Relaxed structures: P21/c MoO2(100) on P-62m CaP(10-10)

3 cells of MoO2(100) on 2 of CaP(10-10), with [001] along [0001]; the film is strained by +4.5% and +1.2% in the plane and −2.1% along its normal. The learned potential PET-MAD placed the film on the substrate, for up to three pairs of terminations. DFT then relaxed up to 6 Å on each side of the interface, with the rest of the substrate held and the rest of the film rigid, and the same atoms of each slab alone.

The interface (48 Ca, 36 Mo, 72 O and 48 P atoms), relaxed in r2SCAN+rVV10:
204
Lattice="5.7042 0 0 0 15.2519 0 0 0 51.84" pbc="T T F"
Ca 2.852 5.466 6.564
P 1.105 7.566 6.598
P 4.591 7.575 6.597
Ca 2.852 13.092 6.564
P 1.105 15.192 6.598
P 4.591 15.201 6.597
Ca 0.001 2.434 6.84
Ca 0.001 10.06 6.84
Ca 2.852 1.046 8.732
P 1.726 3.79 8.684
P 3.979 3.786 8.681
Ca 2.852 8.672 8.732
P 1.726 11.416 8.684
P 3.979 11.412 8.681
Ca 5.702 6.144 8.8
Ca 5.702 13.77 8.8
Ca 0 2.622 10.794
Ca 0 10.248 10.794
P 1.147 0 10.944
P 4.557 0 10.944
P 1.147 7.626 10.944
P 4.557 7.626 10.944
Ca 2.852 5.176 11.104
Ca 2.852 12.802 11.104
Ca 2.852 1.363 12.986
Ca 2.852 8.989 12.986
P 1.147 3.813 13.146
P 4.557 3.813 13.146
P 1.147 11.439 13.146
P 4.557 11.439 13.146
Ca 0 6.451 13.312
Ca 0 14.077 13.312
P 1.734 0 15.347
P 3.97 0 15.347
Ca 0 2.349 15.347
Ca 2.852 4.9 15.347
P 1.734 7.626 15.347
P 3.97 7.626 15.347
Ca 0 9.975 15.347
Ca 2.852 12.526 15.347
Ca 0 6.451 17.382
Ca 0 14.077 17.382
P 1.147 3.813 17.548
P 4.557 3.813 17.548
P 1.147 11.439 17.548
P 4.557 11.439 17.548
Ca 2.852 1.363 17.708
Ca 2.852 8.989 17.708
Ca 2.852 5.176 19.59
Ca 2.852 12.802 19.59
P 1.147 0 19.75
P 4.557 0 19.75
P 1.147 7.626 19.75
P 4.557 7.626 19.75
Ca 0 2.638 19.917
Ca 0 10.264 19.917
Ca 2.852 1.087 21.951
P 1.734 3.813 21.951
P 3.97 3.813 21.951
Ca 0 6.162 21.951
Ca 2.852 8.713 21.951
P 1.734 11.439 21.951
P 3.97 11.439 21.951
Ca 0 13.788 21.951
Ca 0 2.638 23.986
Ca 0 10.264 23.986
P 1.147 0 24.153
P 4.557 0 24.153
P 1.147 7.626 24.153
P 4.557 7.626 24.153
Ca 2.852 5.176 24.312
Ca 2.852 12.802 24.312
Ca 2.938 8.999 26.129
Ca 2.784 1.347 26.158
P 4.551 11.431 26.335
P 1.162 11.489 26.317
P 1.157 3.73 26.411
P 4.565 3.773 26.394
Ca 0.122 6.387 26.51
Ca 5.61 14.062 26.543
Ca 0.121 9.841 28.327
P 1.999 7.652 28.403
P 3.66 15.152 28.382
P 4.225 7.575 28.476
Ca 3.005 5.02 28.563
Ca 5.546 2.313 28.68
Ca 2.727 12.356 28.709
P 1.441 15.125 28.742
Ca 2.66 1.807 30.496
P 1.104 4.2 30.521
P 4.776 11.283 30.637
Ca 5.048 14.244 30.704
Ca 0.663 6.857 30.801
P 1.113 10.553 30.824
Ca 3.486 8.875 30.91
P 4.699 4.213 31.12
O 4.502 1.023 31.389
O 2.321 7.595 32.303
O 5.151 7.962 32.304
O 2.569 13.018 32.354
O 2.346 2.376 32.593
O 5.402 13.175 32.632
Mo 1.264 3.905 33.071
Mo 4.043 6.524 33.109
Mo 1.148 9.102 33.054
Mo 4.081 11.764 33.078
Mo 4.014 1.397 33.196
Mo 1.292 14.031 33.288
O 2.819 5.051 33.523
O 2.794 10.225 33.502
O 0.097 0.356 33.6
O 0.002 5.464 33.577
O 5.601 10.528 33.605
O 2.912 15.243 33.707
O 3.736 2.587 34.734
O 0.819 2.953 34.746
O 3.632 7.629 34.667
O 0.773 8.011 34.68
O 3.698 12.725 34.799
O 0.891 13.035 34.834
Mo 5.262 6.508 35.22
Mo 2.379 9.126 35.184
Mo 5.339 1.446 35.253
Mo 2.424 4.056 35.26
Mo 5.216 11.532 35.279
Mo 2.49 14.204 35.378
O 1.287 5.561 35.94
O 4.1 10.065 35.935
O 1.264 10.614 35.946
O 1.327 0.483 35.989
O 4.136 5.008 35.954
O 4.199 15.181 35.996
O 2.469 3.011 37.038
O 5.317 7.535 37.034
O 2.463 8.085 37.011
O 5.33 2.466 37.056
O 5.314 12.594 37.056
O 2.476 13.152 37.101
Mo 1.349 1.493 37.765
Mo 4.206 3.95 37.766
Mo 1.349 6.577 37.765
Mo 4.206 9.034 37.766
Mo 1.349 11.661 37.765
Mo 4.206 14.118 37.766
O 0.084 0.007 38.306
O 2.926 0.349 38.304
O 0.084 5.091 38.306
O 2.926 5.434 38.304
O 0.084 10.175 38.306
O 2.926 10.518 38.304
O 0.927 2.545 39.391
O 3.771 2.889 39.389
O 0.927 7.629 39.391
O 3.771 7.973 39.389
O 0.927 12.713 39.391
O 3.771 13.057 39.389
Mo 2.502 1.408 39.925
Mo 5.353 4.033 39.928
Mo 2.502 6.492 39.925
Mo 5.353 9.117 39.928
Mo 2.502 11.576 39.925
Mo 5.353 14.201 39.928
O 4.226 0.46 40.673
O 1.372 4.979 40.672
O 4.226 5.544 40.673
O 1.372 10.063 40.672
O 4.226 10.628 40.673
O 1.372 15.147 40.672
O 2.575 2.466 41.745
O 5.424 2.975 41.743
O 2.575 7.55 41.745
O 5.424 8.059 41.743
O 2.575 12.633 41.745
O 5.424 13.143 41.743
Mo 4.28 1.531 42.441
Mo 1.429 3.904 42.439
Mo 4.28 6.615 42.441
Mo 1.429 8.988 42.439
Mo 4.28 11.699 42.441
Mo 1.429 14.072 42.439
O 3.023 0.005 42.961
O 0.169 0.347 42.958
O 3.023 5.089 42.961
O 0.169 5.431 42.958
O 3.023 10.173 42.961
O 0.169 10.515 42.958
O 1.071 2.873 44.146
O 1.071 7.957 44.146
O 1.071 13.041 44.146
O 3.925 2.562 44.153
O 3.925 7.646 44.153
O 3.925 12.73 44.153
Mo 5.479 1.269 44.564
Mo 2.629 4.165 44.567
Mo 5.479 6.353 44.564
Mo 2.629 9.249 44.567
Mo 5.479 11.437 44.564
Mo 2.629 14.333 44.567
O 4.225 0.069 45.252
O 1.374 0.283 45.252
O 4.225 5.153 45.252
O 1.374 5.367 45.252
O 4.225 10.237 45.252
O 1.374 10.451 45.252

The strained slab of P21/c MoO2(100) alone (36 Mo and 72 O atoms), relaxed in r2SCAN+rVV10:
108
Lattice="5.7042 0 0 0 15.2519 0 0 0 25.92" pbc="T T F"
O 2.528 2.492 6.564
O 5.38 2.718 6.563
O 2.527 7.575 6.564
O 5.38 7.802 6.563
O 2.527 12.659 6.564
O 5.38 12.886 6.563
Mo 4.189 1.503 7.27
Mo 1.338 3.707 7.271
Mo 4.189 6.587 7.27
Mo 1.338 8.791 7.271
Mo 4.189 11.671 7.27
Mo 1.338 13.875 7.271
O 0.019 0.226 7.667
O 2.871 4.984 7.668
O 0.019 5.309 7.667
O 2.87 10.068 7.668
O 0.019 10.394 7.667
O 2.871 15.152 7.668
O 3.757 2.431 8.868
O 0.904 2.779 8.869
O 3.756 7.515 8.868
O 0.905 7.863 8.869
O 3.756 12.599 8.868
O 0.905 12.947 8.868
Mo 5.351 1.254 9.379
Mo 2.499 3.956 9.38
Mo 5.351 6.338 9.379
Mo 2.499 9.04 9.38
Mo 5.351 11.422 9.379
Mo 2.499 14.124 9.38
O 1.354 0.332 10.072
O 4.208 4.878 10.074
O 1.354 5.416 10.072
O 4.207 9.962 10.074
O 1.354 10.5 10.071
O 4.208 15.046 10.074
O 5.402 2.32 11.154
O 2.55 2.888 11.153
O 5.402 7.404 11.154
O 2.55 7.972 11.153
O 5.402 12.488 11.154
O 2.55 13.056 11.153
Mo 1.426 1.376 11.879
Mo 4.284 3.833 11.879
Mo 1.426 6.46 11.879
Mo 4.284 8.917 11.879
Mo 1.426 11.544 11.879
Mo 4.284 14.001 11.879
O 3.003 0.232 12.418
O 0.162 4.974 12.42
O 3.003 5.316 12.418
O 0.162 10.058 12.42
O 3.003 10.4 12.418
O 0.162 15.142 12.42
O 1.004 2.428 13.505
O 3.849 2.772 13.503
O 1.004 7.511 13.505
O 3.849 7.856 13.503
O 1.004 12.595 13.505
O 3.849 12.94 13.503
Mo 2.579 1.291 14.039
Mo 5.43 3.916 14.042
Mo 2.579 6.375 14.039
Mo 5.43 8.999 14.042
Mo 2.579 11.459 14.039
Mo 5.43 14.084 14.042
O 4.303 0.342 14.787
O 1.449 4.862 14.786
O 4.303 5.426 14.787
O 1.449 9.946 14.786
O 4.303 10.51 14.787
O 1.449 15.03 14.786
O 2.652 2.348 15.858
O 5.502 2.858 15.857
O 2.652 7.432 15.858
O 5.502 7.942 15.857
O 2.652 12.516 15.858
O 5.502 13.026 15.857
Mo 4.358 1.413 16.554
Mo 1.506 3.786 16.553
Mo 4.358 6.497 16.554
Mo 1.506 8.87 16.553
Mo 4.358 11.581 16.554
Mo 1.506 13.954 16.553
O 0.247 0.23 17.071
O 3.1 4.972 17.075
O 0.247 5.314 17.071
O 3.1 10.056 17.075
O 0.247 10.397 17.071
O 3.1 15.14 17.075
O 4.002 2.445 18.267
O 1.148 2.756 18.26
O 4.002 7.529 18.267
O 1.148 7.84 18.26
O 4.002 12.613 18.267
O 1.148 12.924 18.26
Mo 5.556 1.151 18.678
Mo 2.706 4.048 18.681
Mo 5.556 6.235 18.678
Mo 2.706 9.132 18.681
Mo 5.556 11.319 18.678
Mo 2.706 14.216 18.681
O 1.451 0.166 19.366
O 4.303 5.036 19.366
O 1.451 5.25 19.366
O 4.303 10.12 19.366
O 1.451 10.334 19.366
O 4.303 15.204 19.366
